Relaxed structures from a DFT study of an adlayer of SiH3 on Ni(111)

They can include metastable forms and reference structures, such as a clean host or a free molecule. Learned potentials proposed many of the starting structures, and made any amorphous part.

A slab (H3Ni64Si, net moment 38.9 μB), relaxed in rev-vdW-DF2 with the first 32 atoms held:
68
Lattice="9.8909 0 0 -4.9455 8.5658 0 0 0 22.5" pbc="T T F"
Ni 0 0 6
Ni 2.473 0 6
Ni 4.946 0 6
Ni 7.418 0 6
Ni -1.236 2.141 6
Ni 1.236 2.141 6
Ni 3.709 2.141 6
Ni 6.182 2.141 6
Ni -2.473 4.283 6
Ni 0 4.283 6
Ni 2.473 4.283 6
Ni 4.946 4.283 6
Ni -3.709 6.424 6
Ni -1.236 6.424 6
Ni 1.236 6.424 6
Ni 3.709 6.424 6
Ni 0 1.428 8.019
Ni 2.473 1.428 8.019
Ni 4.946 1.428 8.019
Ni 7.418 1.428 8.019
Ni -1.236 3.569 8.019
Ni 1.236 3.569 8.019
Ni 3.709 3.569 8.019
Ni 6.182 3.569 8.019
Ni -2.473 5.71 8.019
Ni 0 5.71 8.019
Ni 2.473 5.71 8.019
Ni 4.946 5.71 8.019
Ni -3.709 7.852 8.019
Ni -1.236 7.852 8.019
Ni 1.236 7.852 8.019
Ni 3.709 7.852 8.019
Ni 1.244 0.711 10.031
Ni 3.723 0.708 10.04
Ni 8.658 0.713 10.021
Ni 4.957 2.846 10.04
Ni 7.414 2.844 10.045
Ni -0.002 2.851 10.031
Ni 2.481 2.85 10.028
Ni -1.231 4.994 10.029
Ni 1.239 5.001 10.031
Ni 3.715 4.991 10.031
Ni 6.187 4.991 10.03
Ni -2.465 7.136 10.03
Ni 0.007 7.148 10.045
Ni 2.475 7.136 10.021
Ni 4.949 7.136 10.028
Ni 6.183 0.713 10.052
Ni -1.208 2.134 12.031
Ni 1.236 2.143 12.027
Ni 3.678 2.159 12.015
Ni -2.453 4.302 12.026
Ni 0.007 4.279 12.028
Ni 2.471 4.282 12.027
Ni 4.939 4.304 12.029
Ni -3.706 6.423 12.029
Ni -1.243 6.397 12.026
Ni 1.257 6.404 12.031
Ni 3.724 6.412 12.028
Ni 2.547 8.523 12.032
Ni -4.927 8.559 12.028
Ni -2.494 8.561 12.029
Ni 6.19 2.212 12.119
Ni -0.057 8.523 12.119
H 4.66 0.029 13.669
Si 6.28 0.657 13.715
H 6.014 2.374 13.669
H 6.467 0.549 15.191

A slab (H3Ni64Si, net moment 38.7 μB), relaxed in rev-vdW-DF2 with the first 32 atoms held:
68
Lattice="9.8909 0 0 -4.9455 8.5658 0 0 0 22.5" pbc="T T F"
Ni 0 0 6
Ni 2.473 0 6
Ni 4.946 0 6
Ni 7.418 0 6
Ni -1.236 2.141 6
Ni 1.236 2.141 6
Ni 3.709 2.141 6
Ni 6.182 2.141 6
Ni -2.473 4.283 6
Ni 0 4.283 6
Ni 2.473 4.283 6
Ni 4.946 4.283 6
Ni -3.709 6.424 6
Ni -1.236 6.424 6
Ni 1.236 6.424 6
Ni 3.709 6.424 6
Ni 0 1.428 8.019
Ni 2.473 1.428 8.019
Ni 4.946 1.428 8.019
Ni 7.418 1.428 8.019
Ni -1.236 3.569 8.019
Ni 1.236 3.569 8.019
Ni 3.709 3.569 8.019
Ni 6.182 3.569 8.019
Ni -2.473 5.71 8.019
Ni 0 5.71 8.019
Ni 2.473 5.71 8.019
Ni 4.946 5.71 8.019
Ni -3.709 7.852 8.019
Ni -1.236 7.852 8.019
Ni 1.236 7.852 8.019
Ni 3.709 7.852 8.019
Ni 1.242 0.711 10.027
Ni 3.716 0.705 10.036
Ni 6.184 0.703 10.031
Ni 8.66 0.713 10.028
Ni 0.004 2.862 10.041
Ni 2.476 2.855 10.036
Ni 4.95 2.851 10.029
Ni 7.427 2.854 10.03
Ni 1.231 4.989 10.044
Ni 3.708 4.993 10.03
Ni 6.191 4.994 10.03
Ni -2.46 7.128 10.04
Ni -0.003 7.125 10.043
Ni 2.48 7.135 10.013
Ni 4.953 7.133 10.028
Ni -1.225 4.997 10.051
Ni 2.461 0.015 12.025
Ni 4.96 0.013 12.039
Ni 1.254 2.111 12.027
Ni 3.719 2.137 12.03
Ni 6.182 2.13 12.027
Ni 8.649 2.111 12.028
Ni 2.502 4.273 12.039
Ni 4.944 4.273 12.025
Ni 7.386 4.256 12.019
Ni 3.722 6.423 12.022
Ni 6.16 6.423 12.027
Ni 1.302 6.451 12.03
Ni 2.486 8.563 12.023
Ni 4.946 8.559 12.027
Ni 0.011 4.201 12.121
Ni -1.295 6.46 12.12
H -0.153 4.042 13.672
Si 0.102 5.758 13.719
H -1.514 6.384 13.672
H 0.29 5.869 15.194

A slab (H6Ni64Si2, net moment 37.7 μB), relaxed in rev-vdW-DF2 with the first 32 atoms held:
72
Lattice="9.8909 0 0 -4.9455 8.5658 0 0 0 22.5" pbc="T T F"
Ni 0 0 6
Ni 2.473 0 6
Ni 4.946 0 6
Ni 7.418 0 6
Ni -1.236 2.141 6
Ni 1.236 2.141 6
Ni 3.709 2.141 6
Ni 6.182 2.141 6
Ni -2.473 4.283 6
Ni 0 4.283 6
Ni 2.473 4.283 6
Ni 4.946 4.283 6
Ni -3.709 6.424 6
Ni -1.236 6.424 6
Ni 1.236 6.424 6
Ni 3.709 6.424 6
Ni 0 1.428 8.019
Ni 2.473 1.428 8.019
Ni 4.946 1.428 8.019
Ni 7.418 1.428 8.019
Ni -1.236 3.569 8.019
Ni 1.236 3.569 8.019
Ni 3.709 3.569 8.019
Ni 6.182 3.569 8.019
Ni -2.473 5.71 8.019
Ni 0 5.71 8.019
Ni 2.473 5.71 8.019
Ni 4.946 5.71 8.019
Ni -3.709 7.852 8.019
Ni -1.236 7.852 8.019
Ni 1.236 7.852 8.019
Ni 3.709 7.852 8.019
Ni 1.244 0.716 10.026
Ni 3.719 0.713 10.034
Ni 6.188 0.717 10.041
Ni 8.661 0.709 10.024
Ni 2.487 2.849 10.039
Ni 4.949 2.846 10.047
Ni 7.417 2.846 10.045
Ni 0.009 2.862 10.04
Ni -1.226 4.983 10.036
Ni 3.71 4.99 10.014
Ni 6.195 4.988 10.018
Ni -2.461 7.132 10.025
Ni 0.013 7.132 10.033
Ni 2.468 7.127 10.042
Ni 4.946 7.127 10.025
Ni 1.243 4.99 10.055
Ni -1.21 2.099 12.023
Ni 1.227 2.109 12.025
Ni 7.409 4.294 12.029
Ni 4.968 4.351 12.02
Ni -3.7 6.431 12.024
Ni -1.263 6.431 12.011
Ni 3.738 6.43 12.026
Ni -4.932 8.548 12.025
Ni -2.489 8.535 12.024
Ni -0.005 8.544 12.012
Ni 2.519 8.561 12.026
Ni 3.659 2.078 12.106
Ni 6.253 2.103 12.124
Ni -0.054 4.233 12.113
Ni 2.545 4.255 12.054
Ni 1.251 6.487 12.111
H 3.626 1.804 13.646
H 6.306 1.911 13.684
Si 4.928 2.965 13.703
H -0.325 4.319 13.655
Si 1.299 4.958 13.713
H 1.04 6.683 13.652
H 4.887 3.192 15.179
H 1.486 4.846 15.192

A slab (H6Ni64Si2, net moment 37.6 μB), relaxed in rev-vdW-DF2 with the first 32 atoms held:
72
Lattice="9.8909 0 0 -4.9455 8.5658 0 0 0 22.5" pbc="T T F"
Ni 0 0 6
Ni 2.473 0 6
Ni 4.946 0 6
Ni 7.418 0 6
Ni -1.236 2.141 6
Ni 1.236 2.141 6
Ni 3.709 2.141 6
Ni 6.182 2.141 6
Ni -2.473 4.283 6
Ni 0 4.283 6
Ni 2.473 4.283 6
Ni 4.946 4.283 6
Ni -3.709 6.424 6
Ni -1.236 6.424 6
Ni 1.236 6.424 6
Ni 3.709 6.424 6
Ni 0 1.428 8.019
Ni 2.473 1.428 8.019
Ni 4.946 1.428 8.019
Ni 7.418 1.428 8.019
Ni -1.236 3.569 8.019
Ni 1.236 3.569 8.019
Ni 3.709 3.569 8.019
Ni 6.182 3.569 8.019
Ni -2.473 5.71 8.019
Ni 0 5.71 8.019
Ni 2.473 5.71 8.019
Ni 4.946 5.71 8.019
Ni -3.709 7.852 8.019
Ni -1.236 7.852 8.019
Ni 1.236 7.852 8.019
Ni 3.709 7.852 8.019
Ni 1.231 0.708 10.041
Ni 3.718 0.707 10.011
Ni 6.19 0.707 10.024
Ni 8.668 0.704 10.036
Ni 2.472 2.844 10.02
Ni 4.949 2.855 10.024
Ni 7.426 2.853 10.023
Ni -1.225 4.994 10.045
Ni 1.237 4.995 10.049
Ni 3.716 4.997 10.019
Ni 6.189 5.004 10.038
Ni -2.474 7.128 10.04
Ni 0.007 7.128 10.038
Ni 2.473 7.127 10.043
Ni 4.95 7.136 10.049
Ni 0.009 2.859 10.05
Ni 2.533 0.032 12.026
Ni 4.95 0.025 12.021
Ni 7.409 0.024 12.024
Ni 1.268 2.137 12.043
Ni 3.733 2.129 12.02
Ni 6.178 2.135 12.025
Ni 8.625 2.133 12.021
Ni 2.544 4.23 12.029
Ni 4.956 4.247 12.025
Ni 7.407 4.245 12.025
Ni -1.242 6.437 12.024
Ni 3.701 6.39 12.02
Ni 9.835 0.033 12.115
Ni -0.054 4.239 12.118
Ni 6.188 6.345 12.117
Ni 1.238 6.491 12.114
H -0.288 4.315 13.665
Si 1.339 4.938 13.708
H 6.03 6.18 13.665
H 1.072 6.655 13.664
Si -3.608 7.902 13.713
H 4.66 8.524 13.663
H 1.525 4.832 15.185
H -3.436 8.003 15.192

A slab (H6Ni64Si2, net moment 37.6 μB), relaxed in rev-vdW-DF2 with the first 32 atoms held:
72
Lattice="9.8909 0 0 -4.9455 8.5658 0 0 0 22.5" pbc="T T F"
Ni 0 0 6
Ni 2.473 0 6
Ni 4.946 0 6
Ni 7.418 0 6
Ni -1.236 2.141 6
Ni 1.236 2.141 6
Ni 3.709 2.141 6
Ni 6.182 2.141 6
Ni -2.473 4.283 6
Ni 0 4.283 6
Ni 2.473 4.283 6
Ni 4.946 4.283 6
Ni -3.709 6.424 6
Ni -1.236 6.424 6
Ni 1.236 6.424 6
Ni 3.709 6.424 6
Ni 0 1.428 8.019
Ni 2.473 1.428 8.019
Ni 4.946 1.428 8.019
Ni 7.418 1.428 8.019
Ni -1.236 3.569 8.019
Ni 1.236 3.569 8.019
Ni 3.709 3.569 8.019
Ni 6.182 3.569 8.019
Ni -2.473 5.71 8.019
Ni 0 5.71 8.019
Ni 2.473 5.71 8.019
Ni 4.946 5.71 8.019
Ni -3.709 7.852 8.019
Ni -1.236 7.852 8.019
Ni 1.236 7.852 8.019
Ni 3.709 7.852 8.019
Ni 1.25 0.707 10.017
Ni 3.714 0.711 10.037
Ni 6.194 0.71 10.035
Ni 8.657 0.707 10.018
Ni 0.008 2.846 10.023
Ni 2.495 2.847 10.043
Ni 4.953 2.845 10.047
Ni 7.413 2.847 10.04
Ni -1.235 4.987 10.027
Ni 1.251 4.987 10.026
Ni 3.719 4.998 10.036
Ni 6.189 4.998 10.036
Ni -2.474 7.129 10.044
Ni 0.007 7.136 10.024
Ni 2.489 7.131 10.042
Ni 4.952 7.123 10.048
Ni 0.014 0.062 12.018
Ni -1.197 2.144 12.023
Ni 1.224 2.144 12.023
Ni -2.43 4.267 12.03
Ni 0.012 4.27 12.025
Ni 2.454 4.267 12.029
Ni 4.959 4.29 12.032
Ni -1.198 6.401 12.024
Ni 1.221 6.404 12.022
Ni -2.471 8.546 12.029
Ni 0.013 8.513 12.012
Ni 2.498 8.547 12.03
Ni 3.649 2.087 12.116
Ni 6.269 2.085 12.107
Ni -3.632 6.381 12.122
Ni 3.656 6.381 12.118
H 6.331 1.777 13.643
H 3.608 1.794 13.659
Si 4.97 2.87 13.711
H -3.563 6.209 13.681
H 3.577 6.198 13.672
Si 4.951 7.26 13.71
H 4.98 3.113 15.184
H 4.944 7.481 15.186

A slab (H6Ni64Si2, net moment 37.6 μB), relaxed in rev-vdW-DF2 with the first 32 atoms held:
72
Lattice="9.8909 0 0 -4.9455 8.5658 0 0 0 22.5" pbc="T T F"
Ni 0 0 6
Ni 2.473 0 6
Ni 4.946 0 6
Ni 7.418 0 6
Ni -1.236 2.141 6
Ni 1.236 2.141 6
Ni 3.709 2.141 6
Ni 6.182 2.141 6
Ni -2.473 4.283 6
Ni 0 4.283 6
Ni 2.473 4.283 6
Ni 4.946 4.283 6
Ni -3.709 6.424 6
Ni -1.236 6.424 6
Ni 1.236 6.424 6
Ni 3.709 6.424 6
Ni 0 1.428 8.019
Ni 2.473 1.428 8.019
Ni 4.946 1.428 8.019
Ni 7.418 1.428 8.019
Ni -1.236 3.569 8.019
Ni 1.236 3.569 8.019
Ni 3.709 3.569 8.019
Ni 6.182 3.569 8.019
Ni -2.473 5.71 8.019
Ni 0 5.71 8.019
Ni 2.473 5.71 8.019
Ni 4.946 5.71 8.019
Ni -3.709 7.852 8.019
Ni -1.236 7.852 8.019
Ni 1.236 7.852 8.019
Ni 3.709 7.852 8.019
Ni 1.235 0.703 10.035
Ni 3.715 0.704 10.028
Ni 6.184 0.702 10.012
Ni 8.671 0.704 10.038
Ni 7.432 2.846 10.027
Ni 0.006 2.856 10.044
Ni 2.478 2.853 10.028
Ni 4.953 2.852 10.022
Ni -1.222 4.995 10.045
Ni 3.712 5.001 10.033
Ni 6.19 4.995 10.026
Ni -2.463 7.129 10.036
Ni 0.004 7.125 10.045
Ni 2.492 7.128 10.03
Ni 4.952 7.136 10.044
Ni 1.236 4.993 10.053
Ni 2.498 0.019 12.022
Ni 4.957 0.022 12.03
Ni 7.382 0.033 12.02
Ni 1.284 2.131 12.022
Ni 3.731 2.132 12.026
Ni 6.18 2.132 12.018
Ni 8.645 2.132 12.035
Ni 2.503 4.241 12.032
Ni 4.965 4.242 12.023
Ni 7.401 4.247 12.013
Ni -3.684 6.396 12.016
Ni 0.069 0.033 12.118
Ni 0.019 4.201 12.121
Ni 3.736 6.336 12.101
Ni -1.278 6.458 12.11
Ni 1.29 6.454 12.063
H 3.962 6.169 13.645
H -0.17 4.021 13.669
Si 0.059 5.741 13.726
H -1.565 6.372 13.65
Si 3.622 7.872 13.707
H -4.667 8.536 13.675
H 0.234 5.853 15.205
H 3.419 7.951 15.183

A slab (H9Ni64Si3, net moment 36.4 μB), relaxed in rev-vdW-DF2 with the first 32 atoms held:
76
Lattice="9.8909 0 0 -4.9455 8.5658 0 0 0 22.5" pbc="T T F"
Ni 0 0 6
Ni 2.473 0 6
Ni 4.946 0 6
Ni 7.418 0 6
Ni -1.236 2.141 6
Ni 1.236 2.141 6
Ni 3.709 2.141 6
Ni 6.182 2.141 6
Ni -2.473 4.283 6
Ni 0 4.283 6
Ni 2.473 4.283 6
Ni 4.946 4.283 6
Ni -3.709 6.424 6
Ni -1.236 6.424 6
Ni 1.236 6.424 6
Ni 3.709 6.424 6
Ni 0 1.428 8.019
Ni 2.473 1.428 8.019
Ni 4.946 1.428 8.019
Ni 7.418 1.428 8.019
Ni -1.236 3.569 8.019
Ni 1.236 3.569 8.019
Ni 3.709 3.569 8.019
Ni 6.182 3.569 8.019
Ni -2.473 5.71 8.019
Ni 0 5.71 8.019
Ni 2.473 5.71 8.019
Ni 4.946 5.71 8.019
Ni -3.709 7.852 8.019
Ni -1.236 7.852 8.019
Ni 1.236 7.852 8.019
Ni 3.709 7.852 8.019
Ni 1.235 0.709 10.036
Ni 3.715 0.714 10.027
Ni 6.196 0.716 10.034
Ni 8.671 0.702 10.037
Ni 2.488 2.845 10.034
Ni 7.418 2.846 10.037
Ni 0.011 2.861 10.037
Ni 4.952 2.852 10.05
Ni -1.226 4.984 10.034
Ni 1.246 4.994 10.05
Ni 3.718 4.991 10.009
Ni 6.194 4.999 10.034
Ni -2.466 7.129 10.026
Ni 0.011 7.135 10.025
Ni 2.472 7.131 10.033
Ni 4.953 7.13 10.049
Ni -1.218 2.13 12.018
Ni 1.243 2.137 12.021
Ni 2.536 4.246 12.042
Ni -2.454 4.262 12.021
Ni 4.963 4.329 12.04
Ni -1.221 6.427 12.005
Ni 3.676 6.388 12.04
Ni -2.447 8.551 12.003
Ni 0.005 8.552 12.004
Ni 2.499 8.564 12.021
Ni 0.014 0.054 12.121
Ni 3.667 2.084 12.105
Ni 6.258 2.101 12.116
Ni -0.038 4.239 12.116
Ni -3.62 6.389 12.101
Ni 1.24 6.493 12.099
H -3.338 6.491 13.644
H 0.991 6.686 13.638
H 0.173 0.213 13.682
H 3.632 1.793 13.651
H 6.323 1.864 13.672
Si 4.947 2.92 13.71
H -0.283 4.315 13.67
Si 1.321 4.977 13.708
Si 4.911 7.062 13.71
H 4.923 3.166 15.185
H 1.539 4.891 15.184
H 4.718 6.909 15.184

A slab (H9Ni64Si3, net moment 36.3 μB), relaxed in rev-vdW-DF2 with the first 32 atoms held:
76
Lattice="9.8909 0 0 -4.9455 8.5658 0 0 0 22.5" pbc="T T F"
Ni 0 0 6
Ni 2.473 0 6
Ni 4.946 0 6
Ni 7.418 0 6
Ni -1.236 2.141 6
Ni 1.236 2.141 6
Ni 3.709 2.141 6
Ni 6.182 2.141 6
Ni -2.473 4.283 6
Ni 0 4.283 6
Ni 2.473 4.283 6
Ni 4.946 4.283 6
Ni -3.709 6.424 6
Ni -1.236 6.424 6
Ni 1.236 6.424 6
Ni 3.709 6.424 6
Ni 0 1.428 8.019
Ni 2.473 1.428 8.019
Ni 4.946 1.428 8.019
Ni 7.418 1.428 8.019
Ni -1.236 3.569 8.019
Ni 1.236 3.569 8.019
Ni 3.709 3.569 8.019
Ni 6.182 3.569 8.019
Ni -2.473 5.71 8.019
Ni 0 5.71 8.019
Ni 2.473 5.71 8.019
Ni 4.946 5.71 8.019
Ni -3.709 7.852 8.019
Ni -1.236 7.852 8.019
Ni 1.236 7.852 8.019
Ni 3.709 7.852 8.019
Ni 1.232 0.708 10.037
Ni 3.719 0.715 10.02
Ni 6.191 0.716 10.034
Ni 8.667 0.703 10.033
Ni 2.485 2.841 10.038
Ni 4.951 2.845 10.042
Ni 7.417 2.846 10.035
Ni 0.011 2.859 10.041
Ni -1.228 4.986 10.038
Ni 3.713 4.993 10.011
Ni 6.193 5.001 10.029
Ni -2.471 7.125 10.035
Ni 0.008 7.131 10.029
Ni 2.471 7.128 10.038
Ni 4.952 7.131 10.046
Ni 1.242 4.991 10.051
Ni -1.226 2.124 12.014
Ni 1.237 2.129 12.031
Ni 2.537 4.247 12.048
Ni 4.958 4.312 12.014
Ni 7.426 4.259 12.02
Ni -1.235 6.423 12.016
Ni 3.703 6.399 12.01
Ni 0.007 8.544 12
Ni -2.43 8.563 12.017
Ni 2.49 8.56 12.02
Ni 9.844 0.021 12.114
Ni 3.673 2.085 12.109
Ni 6.251 2.095 12.118
Ni -0.048 4.235 12.113
Ni 6.202 6.352 12.123
Ni 1.244 6.481 12.108
H 3.653 1.849 13.678
H 6.316 1.879 13.68
Si 4.957 2.946 13.716
H -0.32 4.321 13.655
Si 1.306 4.954 13.713
H 6.044 6.218 13.696
H 1.047 6.674 13.655
Si -3.62 7.905 13.726
H 4.654 8.514 13.668
H 4.957 3.232 15.183
H 1.49 4.843 15.192
H -3.399 8.07 15.195

A slab (H9Ni64Si3, net moment 36.7 μB), relaxed in rev-vdW-DF2 with the first 32 atoms held:
76
Lattice="9.8909 0 0 -4.9455 8.5658 0 0 0 22.5" pbc="T T F"
Ni 0 0 6
Ni 2.473 0 6
Ni 4.946 0 6
Ni 7.418 0 6
Ni -1.236 2.141 6
Ni 1.236 2.141 6
Ni 3.709 2.141 6
Ni 6.182 2.141 6
Ni -2.473 4.283 6
Ni 0 4.283 6
Ni 2.473 4.283 6
Ni 4.946 4.283 6
Ni -3.709 6.424 6
Ni -1.236 6.424 6
Ni 1.236 6.424 6
Ni 3.709 6.424 6
Ni 0 1.428 8.019
Ni 2.473 1.428 8.019
Ni 4.946 1.428 8.019
Ni 7.418 1.428 8.019
Ni -1.236 3.569 8.019
Ni 1.236 3.569 8.019
Ni 3.709 3.569 8.019
Ni 6.182 3.569 8.019
Ni -2.473 5.71 8.019
Ni 0 5.71 8.019
Ni 2.473 5.71 8.019
Ni 4.946 5.71 8.019
Ni -3.709 7.852 8.019
Ni -1.236 7.852 8.019
Ni 1.236 7.852 8.019
Ni 3.709 7.852 8.019
Ni 1.241 0.703 10.034
Ni 3.716 0.715 10.03
Ni 6.197 0.715 10.033
Ni 8.67 0.704 10.039
Ni 0.01 2.848 10.007
Ni 4.955 2.849 10.05
Ni 2.489 2.85 10.04
Ni 7.42 2.853 10.038
Ni -1.231 5.002 10.041
Ni 1.251 5.003 10.036
Ni 3.716 4.987 10.012
Ni 6.193 5.001 10.044
Ni 0.007 7.135 10.04
Ni 2.471 7.136 10.022
Ni 4.96 7.136 10.039
Ni -2.461 7.126 10.055
Ni 2.492 0.004 12.007
Ni 4.966 0.002 11.993
Ni -1.201 2.151 12.013
Ni 1.237 2.151 12.015
Ni 0.02 4.217 12.019
Ni -2.441 4.261 12.034
Ni 2.483 4.272 12.035
Ni 4.948 4.326 12.045
Ni 3.689 6.394 12
Ni 2.506 8.56 12.023
Ni 0.02 0.065 12.121
Ni 3.66 2.107 12.113
Ni 6.269 2.104 12.11
Ni -3.66 6.394 12.118
Ni -1.241 6.441 12.122
Ni 1.309 6.449 12.105
H 0.171 0.226 13.683
H 3.619 1.826 13.663
H 6.322 1.821 13.655
Si 4.968 2.913 13.715
Si 0.068 5.556 13.736
H -3.534 6.45 13.723
H 1.384 6.646 13.672
H -1.186 6.678 13.706
Si 4.819 7.094 13.725
H 4.977 3.143 15.192
H 0.103 5.288 15.206
H 4.505 6.972 15.181

A slab (H9Ni64Si3, net moment 36.7 μB), relaxed in rev-vdW-DF2 with the first 32 atoms held:
76
Lattice="9.8909 0 0 -4.9455 8.5658 0 0 0 22.5" pbc="T T F"
Ni 0 0 6
Ni 2.473 0 6
Ni 4.946 0 6
Ni 7.418 0 6
Ni -1.236 2.141 6
Ni 1.236 2.141 6
Ni 3.709 2.141 6
Ni 6.182 2.141 6
Ni -2.473 4.283 6
Ni 0 4.283 6
Ni 2.473 4.283 6
Ni 4.946 4.283 6
Ni -3.709 6.424 6
Ni -1.236 6.424 6
Ni 1.236 6.424 6
Ni 3.709 6.424 6
Ni 0 1.428 8.019
Ni 2.473 1.428 8.019
Ni 4.946 1.428 8.019
Ni 7.418 1.428 8.019
Ni -1.236 3.569 8.019
Ni 1.236 3.569 8.019
Ni 3.709 3.569 8.019
Ni 6.182 3.569 8.019
Ni -2.473 5.71 8.019
Ni 0 5.71 8.019
Ni 2.473 5.71 8.019
Ni 4.946 5.71 8.019
Ni -3.709 7.852 8.019
Ni -1.236 7.852 8.019
Ni 1.236 7.852 8.019
Ni 3.709 7.852 8.019
Ni 1.249 0.712 10.034
Ni 6.182 0.713 10.035
Ni 8.663 0.708 10.02
Ni 2.491 2.845 10.039
Ni 4.953 2.842 10.04
Ni 0.011 2.86 10.035
Ni 7.417 2.853 10.039
Ni -1.229 4.987 10.033
Ni 1.236 4.994 10.05
Ni 3.712 4.993 10.006
Ni 6.197 5.001 10.026
Ni -2.468 7.136 10.044
Ni 0.01 7.134 10.028
Ni 2.47 7.128 10.037
Ni 4.952 7.125 10.029
Ni 3.708 0.709 10.061
Ni 9.869 0.004 12.007
Ni -1.212 2.105 12.017
Ni 1.226 2.136 12.019
Ni 2.536 4.258 12.034
Ni 4.952 4.313 12
Ni 7.42 4.269 12.03
Ni -1.207 6.403 12.027
Ni 3.708 6.42 12.02
Ni 0.018 8.547 12.014
Ni 2.512 8.56 12.019
Ni 2.455 0.04 12.113
Ni 3.69 2.122 12.126
Ni 6.261 2.093 12.113
Ni -0.046 4.229 12.113
Ni 6.122 6.384 12.099
Ni 1.257 6.483 12.113
H 2.171 0.149 13.687
H 6.339 1.869 13.674
H 3.723 1.968 13.743
Si 5.027 2.985 13.73
H -0.28 4.259 13.663
Si 1.32 4.944 13.712
H 5.849 6.469 13.655
H 1.107 6.667 13.664
Si -2.432 7.065 13.727
H 5.101 3.34 15.18
H 1.509 4.83 15.191
H -2.199 6.893 15.195

A slab (H12Ni64Si4, net moment 36.5 μB), relaxed in rev-vdW-DF2 with the first 32 atoms held:
80
Lattice="9.8909 0 0 -4.9455 8.5658 0 0 0 22.5" pbc="T T F"
Ni 0 0 6
Ni 2.473 0 6
Ni 4.946 0 6
Ni 7.418 0 6
Ni -1.236 2.141 6
Ni 1.236 2.141 6
Ni 3.709 2.141 6
Ni 6.182 2.141 6
Ni -2.473 4.283 6
Ni 0 4.283 6
Ni 2.473 4.283 6
Ni 4.946 4.283 6
Ni -3.709 6.424 6
Ni -1.236 6.424 6
Ni 1.236 6.424 6
Ni 3.709 6.424 6
Ni 0 1.428 8.019
Ni 2.473 1.428 8.019
Ni 4.946 1.428 8.019
Ni 7.418 1.428 8.019
Ni -1.236 3.569 8.019
Ni 1.236 3.569 8.019
Ni 3.709 3.569 8.019
Ni 6.182 3.569 8.019
Ni -2.473 5.71 8.019
Ni 0 5.71 8.019
Ni 2.473 5.71 8.019
Ni 4.946 5.71 8.019
Ni -3.709 7.852 8.019
Ni -1.236 7.852 8.019
Ni 1.236 7.852 8.019
Ni 3.709 7.852 8.019
Ni 3.714 0.709 10.035
Ni 6.178 0.71 10.04
Ni 8.661 0.705 10.029
Ni 0.011 2.854 10.029
Ni 2.48 2.853 10.04
Ni 4.962 2.853 10.037
Ni 7.426 2.85 10.028
Ni -1.235 5.002 10.04
Ni 1.248 4.989 10.021
Ni 3.709 4.997 10.05
Ni 6.192 4.983 10.037
Ni -2.466 7.136 10.035
Ni -0.001 7.139 10.034
Ni 2.485 7.132 10.021
Ni 4.951 7.133 10.04
Ni 1.237 0.713 10.053
Ni 2.474 -0.001 12.017
Ni -1.22 2.132 11.999
Ni 3.746 2.129 12.037
Ni 0.011 4.287 12.001
Ni -3.68 6.398 12.037
Ni 1.262 6.409 12.009
Ni 2.474 8.554 12.001
Ni -0.005 0.036 12.104
Ni 4.944 0.031 12.102
Ni 1.203 2.128 12.104
Ni 6.217 2.084 12.086
Ni -2.405 4.281 12.086
Ni 2.466 4.32 12.095
Ni 4.937 4.288 12.066
Ni -1.264 6.41 12.102
Ni 3.674 6.412 12.095
H 4.74 0.151 13.702
H 9.631 0.17 13.686
H 6.492 1.922 13.658
H 0.96 2.281 13.686
Si 2.555 2.802 13.749
Si 6.171 3.576 13.743
H -2.126 4.123 13.657
H 2.273 4.435 13.702
H -1.469 6.527 13.702
H 3.478 6.521 13.703
Si 0.104 7.078 13.746
Si 5.033 7.094 13.749
H 2.832 2.621 15.21
H 5.957 3.7 15.22
H 0.416 6.899 15.199
H 5.328 6.946 15.21

A slab (H12Ni64Si4, net moment 36.6 μB), relaxed in rev-vdW-DF2 with the first 32 atoms held:
80
Lattice="9.8909 0 0 -4.9455 8.5658 0 0 0 22.5" pbc="T T F"
Ni 0 0 6
Ni 2.473 0 6
Ni 4.946 0 6
Ni 7.418 0 6
Ni -1.236 2.141 6
Ni 1.236 2.141 6
Ni 3.709 2.141 6
Ni 6.182 2.141 6
Ni -2.473 4.283 6
Ni 0 4.283 6
Ni 2.473 4.283 6
Ni 4.946 4.283 6
Ni -3.709 6.424 6
Ni -1.236 6.424 6
Ni 1.236 6.424 6
Ni 3.709 6.424 6
Ni 0 1.428 8.019
Ni 2.473 1.428 8.019
Ni 4.946 1.428 8.019
Ni 7.418 1.428 8.019
Ni -1.236 3.569 8.019
Ni 1.236 3.569 8.019
Ni 3.709 3.569 8.019
Ni 6.182 3.569 8.019
Ni -2.473 5.71 8.019
Ni 0 5.71 8.019
Ni 2.473 5.71 8.019
Ni 4.946 5.71 8.019
Ni -3.709 7.852 8.019
Ni -1.236 7.852 8.019
Ni 1.236 7.852 8.019
Ni 3.709 7.852 8.019
Ni 3.714 0.703 10.027
Ni 8.66 0.703 10.027
Ni 0.012 2.856 10.027
Ni 2.473 2.855 10.036
Ni 4.957 2.856 10.027
Ni 7.419 2.855 10.036
Ni 1.241 4.986 10.027
Ni 6.187 4.986 10.027
Ni -2.461 7.138 10.027
Ni 0 7.138 10.036
Ni 2.484 7.138 10.027
Ni 4.946 7.138 10.036
Ni 1.232 0.716 10.052
Ni 6.177 0.716 10.052
Ni -1.241 4.999 10.052
Ni 3.705 4.999 10.052
Ni 2.47 0.001 12.01
Ni 7.415 0.001 12.01
Ni -1.211 2.126 12.004
Ni 3.735 2.126 12.004
Ni -0.003 4.284 12.01
Ni 4.942 4.284 12.01
Ni -3.683 6.409 12.004
Ni 1.262 6.409 12.004
Ni -0.007 0.033 12.11
Ni 4.938 0.033 12.11
Ni 1.204 2.13 12.11
Ni 6.149 2.13 12.11
Ni -2.48 4.316 12.109
Ni 2.466 4.316 12.109
Ni -1.269 6.413 12.109
Ni 3.676 6.413 12.109
H 4.767 0.133 13.72
H 9.711 0.134 13.719
H 1.033 2.227 13.72
H 5.979 2.226 13.72
H 2.292 4.416 13.719
H 7.237 4.416 13.718
H -1.442 6.51 13.718
H 3.503 6.51 13.718
Si 2.596 2.784 13.75
Si 7.541 2.784 13.75
Si 0.122 7.066 13.75
Si 5.067 7.067 13.75
H 2.928 2.593 15.197
H 7.876 2.592 15.196
H 0.455 6.875 15.196
H 5.4 6.876 15.197
